Relaxed structures from a DFT study of W on Rh's site at the 1/2⟨110⟩ edge dislocation in Rh (Fm-3m)

They can include metastable forms and reference structures, such as a clean host or a free molecule. Learned potentials proposed many of the starting structures, and made any amorphous part.

The defect in the perfect supercell (Rh287W), relaxed in PBEsol with the first 48 atoms held:
288
Lattice="21.3903 0 0 10.6951 19.6482 0 0 0 9.2623" pbc="T T T"
Rh 5.348 6.549 0
Rh 8.021 6.549 0
Rh 10.695 6.549 0
Rh 13.369 6.549 0
Rh 9.358 2.183 0.772
Rh 17.38 8.733 0.772
Rh 20.053 8.733 0.772
Rh 22.727 8.733 0.772
Rh 20.053 15.282 0.772
Rh 8.021 4.366 1.544
Rh 10.695 4.366 1.544
Rh 18.717 10.916 1.544
Rh 21.39 10.916 1.544
Rh 9.358 0 2.316
Rh 6.685 6.549 2.316
Rh 9.358 6.549 2.316
Rh 12.032 6.549 2.316
Rh 20.053 13.099 2.316
Rh 16.043 8.733 3.087
Rh 18.717 8.733 3.087
Rh 21.39 8.733 3.087
Rh 24.064 8.733 3.087
Rh 9.358 4.366 3.859
Rh 20.053 10.916 3.859
Rh 5.348 6.549 4.631
Rh 8.021 6.549 4.631
Rh 10.695 6.549 4.631
Rh 13.369 6.549 4.631
Rh 9.358 2.183 5.403
Rh 17.38 8.733 5.403
Rh 20.053 8.733 5.403
Rh 22.727 8.733 5.403
Rh 20.053 15.282 5.403
Rh 8.021 4.366 6.175
Rh 10.695 4.366 6.175
Rh 18.717 10.916 6.175
Rh 21.39 10.916 6.175
Rh 9.358 0 6.947
Rh 6.685 6.549 6.947
Rh 9.358 6.549 6.947
Rh 12.032 6.549 6.947
Rh 20.053 13.099 6.947
Rh 16.043 8.733 7.719
Rh 18.717 8.733 7.719
Rh 21.39 8.733 7.719
Rh 24.064 8.733 7.719
Rh 9.358 4.366 8.49
Rh 20.053 10.916 8.49
Rh 2.673 0.001 0
Rh 5.349 0.001 0.001
Rh 8.022 0 0
Rh 10.694 0 0
Rh 13.367 0.002 0.001
Rh 16.043 0.001 0
Rh 16.043 6.551 -0.001
Rh 18.717 6.551 0
Rh 21.39 6.551 0
Rh 24.064 6.551 0
Rh 8.022 13.099 0.001
Rh 10.694 13.099 0.001
Rh 16.043 13.099 -0.001
Rh 18.717 13.099 0
Rh 21.39 13.099 0
Rh 24.063 13.098 -0.001
Rh 1.349 2.203 0.777
Rh 4.013 2.184 0.773
Rh 6.685 2.184 0.773
Rh 12.03 2.184 0.772
Rh 14.703 2.184 0.772
Rh 17.367 2.204 0.777
Rh 20.053 2.184 0.769
Rh 6.684 8.731 0.772
Rh 9.358 8.731 0.771
Rh 12.032 8.731 0.773
Rh 14.706 8.732 0.772
Rh 25.401 8.732 0.772
Rh 9.357 15.293 0.766
Rh 12.034 15.279 0.774
Rh 14.705 15.283 0.77
Rh 17.381 15.282 0.772
Rh 22.726 15.281 0.771
Rh 25.401 15.284 0.769
Rh 28.072 15.279 0.774
Rh 2.675 4.369 1.544
Rh 5.349 4.367 1.544
Rh 13.367 4.367 1.544
Rh 16.041 4.369 1.544
Rh 18.717 4.37 1.542
Rh 21.39 4.37 1.542
Rh 8.021 10.913 1.544
Rh 10.696 10.913 1.545
Rh 13.369 10.915 1.544
Rh 16.043 10.915 1.543
Rh 24.064 10.915 1.543
Rh 26.737 10.915 1.544
Rh 10.688 17.466 1.531
Rh 13.37 17.466 1.541
Rh 16.046 17.465 1.546
Rh 18.718 17.465 1.544
Rh 21.388 17.465 1.544
Rh 24.06 17.465 1.546
Rh 26.736 17.467 1.541
Rh 29.418 17.465 1.53
Rh 1.338 0.001 2.313
Rh 4.009 -0.001 2.314
Rh 6.685 0 2.316
Rh 12.03 0 2.316
Rh 14.706 0 2.314
Rh 17.379 0.002 2.312
Rh 20.053 0.002 2.32
Rh 4.01 6.548 2.315
Rh 14.707 6.547 2.315
Rh 20.053 6.549 2.318
Rh 17.38 6.552 2.316
Rh 22.728 6.551 2.316
Rh 9.358 13.081 2.33
Rh 12.03 13.1 2.316
Rh 14.707 13.098 2.314
Rh 17.38 13.099 2.316
Rh 22.727 13.099 2.315
Rh 25.4 13.098 2.315
Rh 28.077 13.099 2.315
Rh 2.676 2.184 3.089
Rh 5.348 2.183 3.088
Rh 8.021 2.183 3.088
Rh 10.695 2.183 3.088
Rh 13.368 2.183 3.088
Rh 16.04 2.183 3.089
Rh 18.715 2.183 3.082
Rh 21.391 2.183 3.082
Rh 5.348 8.732 3.087
Rh 8.021 8.731 3.087
Rh 10.695 8.731 3.088
Rh 13.369 8.732 3.087
Rh 10.695 15.285 3.09
Rh 13.369 15.283 3.086
Rh 16.043 15.282 3.088
Rh 18.716 15.282 3.087
Rh 21.39 15.281 3.087
Rh 24.063 15.281 3.087
Rh 26.738 15.283 3.086
Rh 29.412 15.285 3.09
Rh 4.012 4.367 3.86
Rh 6.685 4.366 3.86
Rh 12.031 4.366 3.86
Rh 14.704 4.367 3.86
Rh 17.379 4.367 3.859
Rh 20.053 4.369 3.857
Rh 22.728 4.366 3.859
Rh 6.684 10.916 3.86
Rh 9.358 10.913 3.862
Rh 12.032 10.915 3.86
Rh 14.707 10.915 3.858
Rh 17.38 10.916 3.859
Rh 22.726 10.916 3.859
Rh 25.4 10.915 3.858
Rh 12.055 17.465 3.86
Rh 14.712 17.465 3.86
Rh 17.383 17.465 3.86
Rh 20.053 17.465 3.86
Rh 22.724 17.465 3.86
Rh 25.395 17.465 3.859
Rh 28.051 17.466 3.859
Rh 30.748 17.465 3.859
Rh 2.674 -0.001 4.633
Rh 5.349 0.001 4.632
Rh 8.021 0.001 4.632
Rh 10.695 0.001 4.632
Rh 13.368 0 4.631
Rh 16.042 -0.001 4.633
Rh 16.043 6.55 4.631
Rh 24.064 6.55 4.631
Rh 18.716 6.551 4.631
Rh 21.391 6.551 4.631
Rh 8.02 13.099 4.636
Rh 10.697 13.099 4.637
Rh 13.371 13.098 4.63
Rh 16.044 13.099 4.631
Rh 18.716 13.099 4.631
Rh 21.39 13.099 4.631
Rh 24.063 13.099 4.631
Rh 26.736 13.098 4.63
Rh 10.695 19.646 4.628
Rh 29.412 19.646 4.628
Rh 1.335 2.183 5.403
Rh 4.011 2.184 5.404
Rh 6.684 2.183 5.404
Rh 12.032 2.183 5.403
Rh 14.705 2.184 5.404
Rh 17.382 2.182 5.403
Rh 20.053 2.201 5.388
Rh 6.684 8.73 5.403
Rh 9.358 8.733 5.401
Rh 12.032 8.73 5.403
Rh 14.705 8.735 5.403
Rh 25.402 8.735 5.403
Rh 9.358 15.28 5.398
Rh 12.033 15.28 5.407
Rh 14.705 15.282 5.405
Rh 17.381 15.282 5.403
Rh 22.726 15.282 5.403
Rh 25.402 15.283 5.404
Rh 28.074 15.281 5.406
Rh 2.674 4.367 6.175
Rh 5.348 4.367 6.175
Rh 13.368 4.367 6.176
Rh 16.043 4.367 6.175
Rh 18.716 4.369 6.174
Rh 21.391 4.369 6.174
Rh 8.021 10.912 6.177
Rh 10.695 10.912 6.177
Rh 13.371 10.912 6.174
Rh 16.045 10.915 6.175
Rh 24.062 10.915 6.175
Rh 26.736 10.913 6.175
Rh 10.689 17.465 6.187
Rh 13.37 17.464 6.178
Rh 16.046 17.465 6.173
Rh 18.718 17.465 6.175
Rh 21.389 17.465 6.175
Rh 24.06 17.465 6.173
Rh 26.737 17.464 6.178
Rh 29.419 17.465 6.187
Rh 1.339 0.003 6.945
Rh 4.011 -0.002 6.95
Rh 6.685 0.001 6.948
Rh 12.031 0 6.947
Rh 14.706 -0.001 6.949
Rh 17.377 0.003 6.945
Rh 4.011 6.55 6.946
Rh 14.706 6.551 6.946
Rh 17.379 6.551 6.946
Rh 20.053 6.551 6.947
Rh 22.727 6.551 6.947
Rh 9.358 13.098 6.949
Rh 12.044 13.078 6.942
Rh 14.708 13.098 6.946
Rh 17.381 13.098 6.946
Rh 22.726 13.098 6.946
Rh 25.398 13.098 6.946
Rh 28.063 13.079 6.942
Rh 30.749 19.638 6.953
Rh 2.672 2.183 7.72
Rh 5.348 2.184 7.719
Rh 8.022 2.183 7.719
Rh 10.694 2.183 7.719
Rh 13.368 2.183 7.719
Rh 16.044 2.183 7.72
Rh 18.718 2.183 7.718
Rh 21.39 2.183 7.718
Rh 5.347 8.731 7.719
Rh 8.022 8.731 7.718
Rh 10.694 8.731 7.719
Rh 13.369 8.731 7.719
Rh 10.689 15.292 7.722
Rh 13.369 15.281 7.718
Rh 16.045 15.28 7.718
Rh 18.717 15.282 7.719
Rh 21.389 15.282 7.719
Rh 24.062 15.281 7.718
Rh 26.738 15.281 7.719
Rh 29.418 15.292 7.722
Rh 4.011 4.367 8.49
Rh 6.685 4.366 8.491
Rh 12.031 4.366 8.491
Rh 14.706 4.367 8.49
Rh 17.38 4.37 8.488
Rh 20.053 4.364 8.489
Rh 22.727 4.37 8.489
Rh 6.684 10.912 8.492
Rh 9.358 10.918 8.492
Rh 12.032 10.912 8.493
Rh 14.706 10.915 8.491
Rh 17.38 10.916 8.49
Rh 22.726 10.916 8.491
Rh 25.4 10.915 8.491
Rh 12.019 17.465 8.49
Rh 14.726 17.465 8.49
Rh 17.381 17.465 8.491
Rh 20.053 17.465 8.491
Rh 22.726 17.465 8.49
Rh 25.381 17.465 8.491
Rh 28.087 17.466 8.491
W 30.749 17.465 8.49
Rh 13.367 13.099 9.261
Rh 26.739 13.099 9.261
Rh 10.688 19.639 9.258
Rh 29.418 19.639 9.259
